Relaxed surfaces of CsGaTa13Bi4 (Pmmm)

Miller indices refer to the conventional cell with roughly a = 4.8 Å, b = 4.8 Å, c = 19.3 Å. A slab's termination, or an adsorbate's site, needn't be the most stable one. Unless it was free, the lattice is the bulk crystal's, which may come from another functional.

A (001) slab (8 Bi, 2 Cs, 2 Ga and 26 Ta atoms), relaxed in r2SCAN:
38
Lattice="6.792 0 0 0.0064 6.792 0 0 0 35.8232" pbc="T T F"
Cs 0 0 8.491
Bi 1.713 1.711 11.39
Bi 5.081 1.713 11.384
Bi 1.717 5.079 11.384
Bi 5.086 5.081 11.39
Ta 0 0 13.284
Ta 3.396 0 13.29
Ta 0.003 3.396 13.29
Ta 3.399 3.396 13.288
Ta 1.699 1.697 14.737
Ta 5.096 1.697 14.736
Ta 1.702 5.095 14.736
Ta 5.1 5.095 14.737
Ta 0 0 16.298
Ta 3.396 0 16.297
Ta 0.003 3.396 16.297
Ta 3.399 3.396 16.3
Ga 1.7 1.698 17.912
Ta 5.096 1.698 17.912
Ta 1.703 5.094 17.912
Ga 5.099 5.094 17.912
Ta 0 0 19.523
Ta 3.396 0 19.526
Ta 0.003 3.396 19.526
Ta 3.399 3.396 19.525
Ta 1.701 1.699 21.086
Ta 5.095 1.699 21.087
Ta 1.704 5.093 21.087
Ta 5.098 5.093 21.086
Ta 0 0 22.535
Ta 3.396 0 22.534
Ta 0.003 3.396 22.534
Ta 3.399 3.396 22.539
Bi 1.686 1.685 24.433
Bi 5.11 1.683 24.439
Bi 1.688 5.109 24.439
Bi 5.112 5.107 24.433
Cs 3.399 3.396 27.332

A (001) slab (4 Bi, 1 Cs, 1 Ga and 13 Ta atoms), relaxed in r2SCAN with the first 10 atoms held:
19
Lattice="4.8004 0 0 0 4.8049 0 0 0 32.6325" pbc="T T F"
Ta 0 0 13.282
Ta 2.4 2.402 13.286
Ta 2.4 0 14.731
Ta 0 2.402 14.733
Ta 0 0 16.295
Ta 2.4 2.402 16.295
Ta 2.4 0 17.912
Ga 0 2.402 17.912
Ta 0 0 19.528
Ta 2.4 2.402 19.528
Cs 0 0 8.476
Bi 2.4 0 11.438
Bi 0 2.402 11.441
Ta 2.4 0 21.089
Ta 0 2.402 21.095
Ta 0 0 22.542
Ta 2.4 2.402 22.542
Bi 2.4 0 24.439
Bi 0 2.402 24.433
